Relaxed point defects in Mg5InAl9Te20 (P1)

Each is one defect in a periodic cell, named by the atoms that it adds and removes. Nearby atoms may have rearranged, and its site needn't be the most stable one. Unless it was free, the lattice is the bulk crystal's, which may come from another functional.

In in place of one Te atom (Al18In3Mg10Te39, charge +2, atomic moments summing to 0.6 μB), relaxed in r2SCAN+rVV10:
70
Lattice="0.001 0.0033 -11.9606 0.0052 13.7598 -0.0035 13.7687 0.0052 -0.0008" pbc="T T T"
Mg 13.761 0.162 -11.954
Al 9.678 1.326 -11.942
Mg 5.485 2.69 -11.92
Mg 8.251 11.02 -11.911
In 2.578 8.324 -11.762
Te 13.082 4.631 -10.548
Te 8.921 6.307 -10.381
Te 4.925 7.397 -10.352
Te 2.12 12.974 -10.38
Te 11.674 0.84 -10.262
Te 7.684 1.957 -10.343
Te 3.32 3.519 -10.35
Te 10.472 10.137 -10.292
Te 6.103 11.791 -10.305
In 1.098 10.139 -9.657
Al 8.284 4.137 -9.021
Al 5.547 9.578 -9.019
Al 11.035 12.406 -9.021
Al 2.751 1.4 -8.912
Mg 13.656 6.431 -8.621
Te 6.117 4.781 -7.685
Te 7.724 8.989 -7.676
Te 8.831 12.973 -7.655
Te 4.949 0.791 -7.637
Te 0.585 2.014 -7.565
Te 10.502 3.567 -7.636
Te 2.353 6.19 -7.563
Te 3.373 10.173 -7.584
Te 11.444 7.53 -7.521
Te 13.102 11.711 -7.505
Al 0.052 0.013 -5.976
In 9.629 1.409 -6.043
Al 5.569 2.809 -6.043
Mg 6.893 6.879 -6.013
Al 8.186 10.963 -5.997
Mg 4.185 12.43 -6.031
Mg 1.467 4.128 -5.899
Al 10.951 5.549 -5.9
Al 2.8 8.141 -5.928
Mg 12.33 9.531 -5.859
Te 11.764 0.547 -4.382
Te 7.555 2.268 -4.42
Te 12.993 4.907 -4.36
Te 0.802 8.813 -4.358
Te 10.19 10.467 -4.359
Te 6.2 11.475 -4.445
Te 2.049 13.17 -4.389
Te 3.617 3.316 -4.333
Te 8.944 6.05 -4.295
Te 4.815 7.699 -4.317
Al 9.553 8.278 -3.055
Al 1.504 10.967 -3.056
Al 12.364 2.759 -2.981
Al 4.195 5.515 -2.983
Mg 6.946 13.694 -2.963
Te 0.836 2.12 -1.751
Te 10.174 3.306 -1.656
Te 11.801 7.699 -1.73
Te 13.143 11.759 -1.677
Te 4.631 0.628 -1.588
Te 6.305 4.825 -1.585
Te 1.981 6.127 -1.615
Te 7.46 8.895 -1.588
Te 3.624 10.343 -1.601
Te 9.226 13.051 -1.517
Al 11.891 9.921 -0.451
Al 1.361 4.074 -0.056
Mg 10.975 5.496 -0.121
Al 6.925 6.845 -0.044
Al 4.173 12.411 -0.029

In in place of one Al atom (Al17In3Mg10Te40, charge -2), relaxed in r2SCAN+rVV10:
70
Lattice="0.001 0.0033 -11.9606 0.0052 13.7598 -0.0035 13.7687 0.0052 -0.0008" pbc="T T T"
Al 9.698 1.355 -11.923
Mg 5.497 2.673 -11.931
Al 1.382 4.094 -11.927
Mg 8.333 11.083 -11.865
Al 4.04 12.416 -11.889
Te 13.152 4.645 -10.414
Te 0.641 9.167 -10.411
Te 10.518 10.144 -10.397
Te 11.673 0.79 -10.269
Te 7.71 2.032 -10.329
Te 3.391 3.576 -10.315
Te 9.027 6.314 -10.295
Te 4.739 7.434 -10.261
Te 6.033 11.714 -10.347
Te 2.053 12.98 -10.268
Al 2.742 1.41 -8.962
Al 11.042 12.316 -9.015
Al 8.362 4.178 -8.936
Mg 13.752 6.88 -8.914
Al 5.418 9.608 -8.908
Te 8.696 12.666 -7.986
Te 6.114 4.755 -7.655
Te 7.601 8.842 -7.666
Te 4.924 0.798 -7.633
Te 0.584 2.017 -7.579
Te 10.561 3.689 -7.641
Te 3.256 10.224 -7.565
Te 2.266 6.237 -7.503
Te 11.523 7.644 -7.483
Te 13.177 11.796 -7.538
Al 8.228 10.897 -6.136
Mg 4.208 12.368 -6.064
In 9.527 1.239 -6.041
Al 5.485 2.795 -5.986
Mg 1.314 4.179 -5.968
Al 10.974 5.631 -5.958
Al 0.058 0.032 -5.933
Mg 6.854 6.807 -5.939
Al 2.788 8.209 -5.925
Mg 12.399 9.685 -5.906
Te 6.29 11.522 -4.526
Te 3.427 3.315 -4.405
Te 10.214 10.526 -4.417
Te 2.113 13.159 -4.408
Te 7.339 2.422 -4.272
Te 12.965 4.937 -4.342
Te 8.998 6.141 -4.287
Te 4.779 7.667 -4.275
Te 0.788 8.843 -4.327
Te 11.96 0.533 -4.207
Mg 6.884 0.014 -3.009
Al 12.431 2.755 -2.963
Al 4.157 5.429 -3.044
Al 9.625 8.371 -3.033
Al 1.396 11.037 -3.036
Te 6.301 4.714 -1.719
Te 1.973 6.082 -1.651
Te 11.783 7.648 -1.687
Te 7.493 9.085 -1.684
Te 3.595 10.428 -1.663
Te 13.005 11.668 -1.687
Te 0.86 2.145 -1.64
Te 10.233 3.333 -1.625
Te 4.604 0.582 -1.519
Te 9.149 13.138 -1.526
In 6.904 6.881 -0.06
Al 12.452 9.64 -0.12
Mg 13.752 0.047 -0.016
Mg 11.062 5.47 -0.046
In 2.723 8.289 -0.048

In in place of one Mg atom (Al36In5Mg19Te80, charge +1), relaxed in r2SCAN+rVV10:
140
Lattice="-0.0042 -13.7565 -11.9571 -0.0062 -13.7631 11.9641 -13.7677 -0.0019 -11.9598" pbc="T T T"
Te -13.196 -11.73 -19.52
Mg -9.63 -15.135 -18.006
Al -13.746 -13.76 -17.965
Mg -12.343 -9.615 -17.885
Te -7.567 -16.009 -16.416
Te -12.989 -18.679 -16.29
Te -11.756 -14.331 -16.346
Te -10.186 -10.463 -16.3
Al -12.386 -16.483 -14.965
Al -9.568 -8.272 -14.99
Mg -6.877 -13.797 -14.904
Te -11.816 -21.436 -13.619
Te -10.17 -17.067 -13.599
Te -12.975 -11.651 -13.642
Te -11.812 -7.674 -13.634
Te -4.596 -14.426 -13.479
Te -9.171 -13.117 -13.496
Te -7.483 -8.919 -13.53
Al -12.468 -23.45 -11.961
In -11.046 -19.231 -12.007
Al -12.406 -9.691 -11.986
In -10.985 -5.488 -12.043
Mg -13.762 -27.481 -11.94
Mg -5.476 -16.493 -11.901
Al -9.672 -15.062 -11.881
Mg -13.754 -13.751 -11.945
Al -4.093 -12.435 -11.917
Mg -8.297 -11.059 -11.893
Te -13.138 -18.358 -10.4
Te -4.862 -7.451 -10.367
Te -13.115 -4.588 -10.424
Te -10.463 -23.944 -10.331
Te -8.908 -20.088 -10.35
Te -3.313 -17.34 -10.306
Te -7.669 -15.748 -10.312
Te -11.68 -14.564 -10.26
Te -2.089 -12.935 -10.27
Te -6.098 -11.798 -10.316
Te -10.447 -10.176 -10.317
Te -8.889 -6.329 -10.347
Te -11.678 -0.796 -10.269
Al -11.056 -26.108 -8.96
Al -2.703 -15.136 -8.991
Al -11.045 -12.363 -8.965
Al -5.5 -9.613 -9.004
Mg -13.766 -20.681 -8.922
Al -8.313 -17.889 -8.943
In -13.76 -6.921 -8.934
Al -8.293 -4.122 -8.943
Te -7.675 -22.711 -7.658
Te -6.093 -18.53 -7.67
Te -7.656 -8.95 -7.65
Te -6.078 -4.768 -7.682
Te -8.868 -26.724 -7.632
Te -10.485 -17.323 -7.594
Te -0.597 -15.788 -7.558
Te -4.931 -14.554 -7.639
Te -8.862 -12.965 -7.624
Te -13.196 -11.748 -7.563
Te -3.288 -10.181 -7.619
Te -10.484 -3.553 -7.612
Te -11.483 -21.308 -7.501
Te -2.3 -19.987 -7.497
Te -11.466 -7.559 -7.481
Al -8.245 -24.717 -6.054
Al -8.227 -10.959 -6.051
Mg -6.89 -20.615 -5.973
Al -5.589 -16.563 -5.985
Mg -9.634 -15.155 -6.045
Al -13.756 -13.785 -6.004
In -4.155 -12.349 -6.032
Mg -6.85 -6.853 -5.975
Al -5.572 -2.805 -5.99
Al -2.797 -21.996 -5.887
Al -10.978 -19.322 -5.938
Mg -1.407 -17.88 -5.887
Mg -12.368 -9.674 -5.893
Al -2.79 -8.178 -5.905
Al -10.973 -5.506 -5.921
Te -6.254 -25.239 -4.427
Te -3.58 -17.063 -4.357
Te -7.569 -16.012 -4.445
Te -11.762 -14.341 -4.386
Te -2.014 -13.2 -4.372
Te -6.245 -11.477 -4.417
Te -3.569 -3.295 -4.354
Te -0.785 -22.627 -4.328
Te -4.8 -21.43 -4.3
Te -8.976 -19.818 -4.285
Te -12.989 -18.684 -4.342
Te -10.182 -10.457 -4.346
Te -0.781 -8.869 -4.342
Te -4.794 -7.684 -4.277
Te -8.971 -6.074 -4.315
Al -4.163 -19.231 -2.983
Al -12.395 -16.505 -3.022
Al -1.421 -11.002 -2.965
Al -9.588 -8.27 -3.008
Al -4.173 -5.466 -3.001
Al -1.43 -24.777 -2.945
Mg -6.879 -13.799 -2.944
Te -0.789 -15.829 -1.683
Te -12.965 -11.656 -1.701
Te -1.976 -6.082 -1.659
Te -0.768 -2.072 -1.66
Te -3.608 -24.199 -1.616
Te -1.983 -19.843 -1.645
Te -6.309 -18.624 -1.576
Te -10.173 -17.058 -1.639
Te -3.593 -10.443 -1.61
Te -7.487 -8.918 -1.572
Te -6.309 -4.856 -1.581
Te -4.598 -14.429 -1.525
Te -9.175 -13.121 -1.547
Mg -2.747 -22.034 -0.064
Al -1.355 -17.832 -0.071
Mg -2.797 -8.246 -0.096
Al -1.396 -4.072 -0.086
Al -6.855 -20.66 -0.024
Al -4.096 -12.447 0.042
Al -6.876 -6.887 -0.029
Mg -5.461 -16.502 0.057
Al -9.672 -15.054 0.08
Mg -8.315 -11.059 0.063
Te -0.684 -22.894 1.533
Te -0.691 -9.154 1.504
Te -3.304 -17.338 1.64
Te -7.666 -15.753 1.637
Te -6.104 -11.802 1.633
Te -4.88 -7.454 1.597
Te -2.089 -12.949 1.682
Al -2.698 -15.153 2.972
Al -5.517 -9.621 2.958
Te -4.933 -14.56 4.31
Te -3.291 -10.2 4.33
Te -2.293 -20.002 4.44
Te -0.602 -15.805 4.411
In -4.16 -12.375 5.933
Mg -1.433 -17.942 6.047
Te -2.018 -13.21 7.591

Al in place of one Mg atom (Al37In4Mg19Te80, charge +1), relaxed in r2SCAN+rVV10:
140
Lattice="-0.0042 -13.7565 -11.9571 -0.0062 -13.7631 11.9641 -13.7677 -0.0019 -11.9598" pbc="T T T"
Te -13.197 -11.725 -19.519
Mg -9.631 -15.131 -18.002
Al -13.75 -13.752 -17.961
Mg -12.343 -9.612 -17.883
Te -7.567 -16.008 -16.417
Te -13.001 -18.675 -16.303
Te -11.76 -14.325 -16.342
Te -10.188 -10.461 -16.295
Al -12.391 -16.483 -14.972
Al -9.566 -8.269 -14.986
Mg -6.877 -13.796 -14.906
Te -11.821 -21.435 -13.62
Te -10.173 -17.071 -13.608
Te -12.985 -11.62 -13.599
Te -11.809 -7.67 -13.622
Te -4.596 -14.424 -13.48
Te -9.17 -13.119 -13.497
Te -7.475 -8.915 -13.536
Al -12.47 -23.452 -11.964
In -11.048 -19.231 -12.01
In -11.004 -5.501 -11.998
Mg -13.762 -27.482 -11.939
Mg -5.483 -16.494 -11.909
Al -9.672 -15.068 -11.886
Mg -13.752 -13.753 -11.943
Al -4.093 -12.432 -11.922
Mg -8.29 -11.06 -11.9
Al -12.401 -9.66 -11.946
Te -8.913 -20.09 -10.351
Te -13.138 -18.357 -10.401
Te -4.86 -7.45 -10.367
Te -10.465 -23.949 -10.335
Te -3.33 -17.333 -10.299
Te -7.671 -15.751 -10.314
Te -11.677 -14.569 -10.262
Te -2.092 -12.932 -10.273
Te -6.096 -11.798 -10.317
Te -10.43 -10.185 -10.309
Te -8.877 -6.331 -10.341
Te -13.162 -4.705 -10.344
Te -11.679 -0.8 -10.27
Al -11.059 -26.111 -8.96
Al -2.707 -15.129 -8.99
Al -11.039 -12.372 -8.964
Al -5.503 -9.61 -9.004
Mg -13.765 -20.682 -8.923
Al -8.31 -17.893 -8.944
Al -13.759 -6.913 -8.945
Al -8.288 -4.119 -8.945
Te -7.677 -22.714 -7.658
Te -6.09 -18.533 -7.669
Te -6.076 -4.767 -7.681
Te -8.869 -26.724 -7.632
Te -2.17 -20.032 -7.589
Te -10.479 -17.325 -7.592
Te -0.597 -15.775 -7.562
Te -4.933 -14.551 -7.633
Te -8.858 -12.971 -7.617
Te -13.196 -11.762 -7.571
Te -3.294 -10.179 -7.615
Te -7.661 -8.95 -7.649
Te -11.601 -7.51 -7.57
Te -10.482 -3.535 -7.627
Te -11.481 -21.309 -7.503
Al -8.249 -24.718 -6.052
Mg -6.889 -20.617 -5.976
Al -5.589 -16.565 -5.985
Mg -9.634 -15.159 -6.035
Al -13.753 -13.793 -6.002
In -4.155 -12.347 -6.025
Al -8.228 -10.959 -6.05
Mg -6.853 -6.852 -5.978
Al -11.011 -5.501 -5.965
Al -5.57 -2.806 -5.987
Al -2.755 -22 -5.934
Al -10.976 -19.325 -5.938
Mg -1.4 -17.897 -5.933
Mg -12.374 -9.658 -5.944
Al -2.793 -8.176 -5.903
Te -6.254 -25.238 -4.428
Te -3.561 -17.078 -4.386
Te -7.567 -16.018 -4.438
Te -11.768 -14.355 -4.374
Te -2.011 -13.189 -4.361
Te -6.247 -11.475 -4.411
Te -10.203 -10.442 -4.373
Te -9.008 -6.081 -4.36
Te -0.771 -22.634 -4.343
Te -4.76 -21.421 -4.348
Te -8.973 -19.817 -4.284
Te -12.989 -18.691 -4.342
Te -0.782 -8.865 -4.341
Te -4.8 -7.686 -4.276
Te -3.568 -3.3 -4.348
Al -1.425 -24.778 -2.951
Al -4.148 -19.234 -2.997
Al -12.4 -16.52 -3.009
Al -1.42 -10.989 -2.952
Al -9.602 -8.265 -3.023
Al -4.177 -5.472 -2.996
Mg -6.879 -13.8 -2.945
Te -0.789 -15.828 -1.685
Te -12.964 -11.658 -1.703
Te -3.604 -24.197 -1.624
Te -1.977 -19.846 -1.648
Te -6.297 -18.626 -1.591
Te -10.19 -17.08 -1.61
Te -9.178 -13.126 -1.554
Te -3.58 -10.424 -1.582
Te -7.5 -8.915 -1.585
Te -1.982 -6.093 -1.65
Te -6.321 -4.86 -1.588
Te -0.762 -2.104 -1.621
Te -4.594 -14.426 -1.534
Mg -2.746 -22.034 -0.065
Al -1.353 -17.832 -0.074
Mg -2.778 -8.239 -0.051
Al -6.848 -20.656 -0.029
Mg -5.457 -16.502 0.047
Al -4.095 -12.448 0.04
Al -6.883 -6.891 -0.034
Al -1.402 -4.105 -0.05
Al -9.674 -15.055 0.08
Mg -8.32 -11.059 0.054
Te -0.685 -22.895 1.533
Te -3.302 -17.335 1.636
Te -7.662 -15.754 1.629
Te -6.109 -11.806 1.625
Te -0.639 -9.023 1.588
Te -4.892 -7.457 1.6
Te -2.088 -12.947 1.679
Al -2.695 -15.152 2.972
Al -5.523 -9.629 2.955
Te -4.931 -14.561 4.311
Te -3.289 -10.216 4.312
Te -2.294 -20.004 4.438
Te -0.601 -15.812 4.412
In -4.159 -12.378 5.934
Mg -1.435 -17.947 6.049
Te -2.014 -13.215 7.593

Mg in place of one In atom (Al36In3Mg21Te80, charge -1), relaxed in r2SCAN+rVV10:
140
Lattice="-0.0042 -13.7565 -11.9571 -0.0062 -13.7631 11.9641 -13.7677 -0.0019 -11.9598" pbc="T T T"
Te -13.185 -11.747 -19.509
Mg -9.634 -15.15 -18.011
Mg -12.365 -9.619 -17.882
Te -7.561 -16.004 -16.419
Te -11.744 -14.346 -16.353
Te -12.989 -18.681 -16.298
Te -10.188 -10.456 -16.308
Al -12.395 -16.492 -14.98
Al -9.584 -8.267 -14.979
Mg -6.879 -13.798 -14.9
Te -12.964 -11.646 -13.661
Te -11.809 -21.438 -13.624
Te -10.18 -17.065 -13.6
Te -11.811 -7.677 -13.626
Te -4.603 -14.42 -13.472
Te -9.167 -13.12 -13.494
Te -7.495 -8.917 -13.53
Al -12.462 -23.448 -11.966
In -11.041 -19.238 -12.013
Mg -13.755 -13.732 -11.967
Al -12.458 -9.695 -11.972
In -11.034 -5.477 -12.018
Mg -13.77 -27.497 -11.938
Mg -5.461 -16.494 -11.883
Al -9.674 -15.067 -11.88
Al -4.092 -12.437 -11.898
Mg -8.3 -11.058 -11.883
Te -8.903 -20.08 -10.351
Te -13.136 -18.373 -10.403
Te -4.876 -7.452 -10.375
Te -8.899 -6.327 -10.357
Te -13.131 -4.604 -10.415
Te -10.455 -23.953 -10.338
Te -3.297 -17.346 -10.322
Te -7.673 -15.744 -10.314
Te -11.685 -14.548 -10.268
Te -2.09 -12.959 -10.266
Te -6.099 -11.785 -10.315
Te -10.457 -10.181 -10.335
Te -11.676 -0.801 -10.267
Al -11.06 -26.114 -8.96
Al -2.73 -15.156 -8.96
Al -11.043 -12.349 -8.96
Al -5.478 -9.61 -8.965
Mg -13.774 -20.69 -8.92
Al -8.305 -17.886 -8.937
Mg -13.761 -6.917 -8.926
Al -8.303 -4.134 -8.94
Te -7.664 -22.716 -7.656
Te -6.099 -18.548 -7.676
Te -7.672 -8.959 -7.661
Te -6.084 -4.776 -7.676
Te -8.865 -26.729 -7.631
Te -10.484 -17.317 -7.596
Te -4.913 -14.553 -7.625
Te -8.868 -12.954 -7.623
Te -13.197 -11.735 -7.559
Te -3.31 -10.196 -7.6
Te -10.479 -3.567 -7.599
Te -11.486 -21.31 -7.499
Te -2.285 -19.998 -7.511
Te -0.596 -15.794 -7.548
Te -11.485 -7.542 -7.502
Al -8.248 -24.719 -6.056
Mg -6.875 -20.616 -5.97
Al -5.574 -16.546 -6.024
Mg -9.612 -15.147 -6.05
Al -13.748 -13.771 -6.008
Al -0.007 -13.769 -5.973
Mg -4.163 -12.357 -6.039
Al -8.21 -10.958 -6.016
Mg -6.867 -6.877 -5.976
Al -5.568 -2.812 -5.99
Al -2.797 -21.941 -5.898
Al -10.978 -19.318 -5.941
Mg -1.428 -17.919 -5.911
Mg -12.347 -9.618 -5.921
Al -2.791 -8.206 -5.945
Al -10.973 -5.561 -5.933
Te -7.557 -16.022 -4.455
Te -6.232 -11.486 -4.454
Te -6.258 -25.246 -4.427
Te -3.584 -17.065 -4.36
Te -11.754 -14.342 -4.396
Te -2.026 -13.181 -4.403
Te -3.568 -3.295 -4.351
Te -0.791 -22.636 -4.339
Te -4.805 -21.444 -4.279
Te -8.976 -19.825 -4.294
Te -12.985 -18.682 -4.341
Te -10.205 -10.45 -4.343
Te -0.787 -8.86 -4.344
Te -4.787 -7.676 -4.295
Te -8.964 -6.065 -4.296
Al -4.169 -19.227 -2.996
Al -12.388 -16.499 -3.022
Mg -6.874 -13.758 -3.001
Al -1.417 -11.034 -3.001
Al -9.575 -8.276 -3.019
Al -4.162 -5.478 -3.001
Al -1.427 -24.769 -2.949
Te -0.791 -15.834 -1.682
Te -12.97 -11.661 -1.695
Te -1.976 -6.084 -1.656
Te -0.768 -2.073 -1.681
Te -3.602 -24.206 -1.607
Te -1.992 -19.848 -1.642
Te -6.311 -18.619 -1.578
Te -10.175 -17.069 -1.641
Te -3.582 -10.44 -1.628
Te -7.474 -8.918 -1.576
Te -6.296 -4.855 -1.572
Te -4.616 -14.424 -1.526
Te -9.166 -13.133 -1.543
Mg -2.755 -22.035 -0.052
Al -1.352 -17.835 -0.075
Mg -2.742 -8.279 -0.081
Al -1.358 -4.077 -0.077
Al -6.865 -20.653 -0.023
Al -4.088 -12.435 0.022
Mg -8.305 -11.062 0.05
Al -6.869 -6.895 -0.03
Mg -5.466 -16.495 0.051
Al -9.677 -15.063 0.075
Te -0.678 -22.903 1.53
Te -0.674 -9.124 1.525
Te -3.305 -17.339 1.636
Te -7.672 -15.764 1.638
Te -6.096 -11.8 1.628
Te -4.868 -7.461 1.582
Te -2.089 -12.944 1.678
Al -2.698 -15.148 2.958
Al -5.504 -9.619 2.95
Te -4.928 -14.562 4.314
Te -3.291 -10.186 4.339
Te -2.28 -19.983 4.447
Te -0.609 -15.797 4.414
In -4.155 -12.36 5.925
Mg -1.429 -17.937 6.052
Te -2.015 -13.207 7.587

Mg in place of one Al atom (Al35In4Mg21Te80, charge -1), relaxed in r2SCAN+rVV10:
140
Lattice="-0.0042 -13.7565 -11.9571 -0.0062 -13.7631 11.9641 -13.7677 -0.0019 -11.9598" pbc="T T T"
Te -13.185 -11.732 -19.519
Mg -9.63 -15.133 -18.018
Al -13.746 -13.768 -17.969
Mg -12.335 -9.617 -17.874
Te -7.567 -15.998 -16.423
Te -12.985 -18.679 -16.296
Te -11.757 -14.338 -16.349
Te -10.208 -10.467 -16.256
Al -12.389 -16.496 -14.976
Al -9.596 -8.265 -14.969
Mg -6.875 -13.788 -14.913
Te -12.981 -11.658 -13.651
Te -11.809 -21.435 -13.617
Te -10.174 -17.066 -13.602
Te -11.826 -7.673 -13.62
Te -4.604 -14.424 -13.472
Te -9.165 -13.127 -13.49
Te -7.491 -8.917 -13.529
Al -12.443 -23.455 -11.96
In -11.019 -19.243 -12.003
Al -12.48 -9.688 -11.967
In -11.045 -5.478 -12.011
Mg -13.751 -27.499 -11.933
Mg -5.463 -16.515 -11.908
Al -9.672 -15.072 -11.879
Al -4.085 -12.433 -11.919
Mg -8.317 -11.052 -11.892
Te -8.876 -20.091 -10.369
Te -13.133 -18.366 -10.414
Te -4.87 -7.46 -10.377
Te -8.905 -6.331 -10.35
Te -13.135 -4.608 -10.398
Te -10.435 -23.945 -10.341
Te -3.304 -17.338 -10.311
Te -7.663 -15.764 -10.319
Te -11.682 -14.561 -10.265
Te -2.084 -12.934 -10.268
Te -6.099 -11.795 -10.326
Te -10.471 -10.188 -10.334
Te -11.668 -0.795 -10.252
Al -11.034 -26.101 -8.959
Al -2.695 -15.146 -8.999
Al -11.05 -12.358 -8.961
Al -5.503 -9.615 -9
Al -8.297 -17.909 -8.94
Al -8.308 -4.128 -8.947
Te -6.085 -18.553 -7.665
Te -7.658 -8.952 -7.653
Te -6.09 -4.764 -7.676
Te -8.868 -26.703 -7.603
Te -7.762 -22.676 -7.601
Te -10.48 -17.33 -7.607
Te -4.927 -14.564 -7.645
Te -8.855 -12.969 -7.637
Te -13.194 -11.742 -7.562
Te -3.292 -10.183 -7.615
Te -10.481 -3.561 -7.597
Te -11.512 -21.299 -7.5
Te -2.286 -20.025 -7.499
Te -0.607 -15.799 -7.542
Te -11.488 -7.553 -7.502
Mg -9.634 -15.159 -6.061
Al -8.238 -10.962 -6.055
Al -8.262 -24.658 -6.037
Mg -6.895 -20.655 -5.955
Al -5.581 -16.586 -5.991
Al -13.764 -13.773 -6.005
In -4.158 -12.363 -6.033
Mg -6.863 -6.851 -5.967
Al -5.569 -2.788 -5.997
Al -2.763 -21.994 -5.882
Al -10.974 -19.322 -5.937
Mg -1.429 -17.955 -5.917
Mg -12.361 -9.625 -5.914
Al -2.791 -8.178 -5.899
Al -10.978 -5.563 -5.942
Te -7.57 -16.016 -4.464
Te -6.266 -25.246 -4.417
Te -3.574 -17.078 -4.361
Te -11.759 -14.347 -4.402
Te -2.013 -13.205 -4.38
Te -6.252 -11.488 -4.426
Te -3.561 -3.285 -4.37
Te -0.756 -22.62 -4.28
Te -4.788 -21.448 -4.275
Te -8.988 -19.815 -4.267
Te -12.987 -18.676 -4.348
Te -10.184 -10.455 -4.346
Te -0.786 -8.882 -4.345
Te -4.794 -7.674 -4.277
Te -8.975 -6.067 -4.303
Al -4.17 -19.246 -2.993
Al -12.391 -16.499 -3.016
Al -1.437 -11.011 -2.952
Al -9.57 -8.271 -3.007
Al -4.161 -5.449 -3
Al -1.408 -24.777 -2.946
Mg -6.879 -13.816 -2.941
Te -0.781 -15.831 -1.68
Te -12.955 -11.669 -1.683
Te -1.966 -6.069 -1.684
Te -0.77 -2.073 -1.665
Te -3.597 -24.202 -1.616
Te -1.985 -19.838 -1.64
Te -6.307 -18.623 -1.569
Te -10.179 -17.068 -1.628
Te -4.57 -14.474 -1.588
Te -9.194 -13.14 -1.576
Te -3.607 -10.461 -1.622
Te -7.485 -8.909 -1.568
Te -6.327 -4.818 -1.644
Mg -2.742 -22.035 -0.069
Al -1.361 -17.829 -0.07
Mg -2.79 -8.247 -0.095
Al -6.81 -6.855 -0.058
Al -1.356 -4.086 -0.074
Al -6.877 -20.657 -0.024
Mg -0.005 -13.734 0.019
Al -4.159 -12.484 0.016
Mg -8.275 -11.096 0.048
Mg -5.469 -16.486 0.051
Al -9.673 -15.057 0.079
Te -0.672 -22.889 1.527
Te -0.705 -9.12 1.502
Te -4.837 -7.339 1.518
Te -3.311 -17.333 1.642
Te -7.671 -15.753 1.648
Te -6.14 -11.922 1.58
Te -2.12 -12.947 1.659
Mg -5.496 -9.618 2.943
Mg -0.01 -20.671 3.036
Al -2.712 -15.134 2.966
Mg -0.008 -6.931 3.034
Te -4.929 -14.539 4.329
Te -2.302 -20 4.441
Te -0.609 -15.795 4.402
Te -3.17 -10.223 4.396
In -4.136 -12.321 5.94
Mg -1.426 -17.933 6.038
Te -2.008 -13.218 7.613
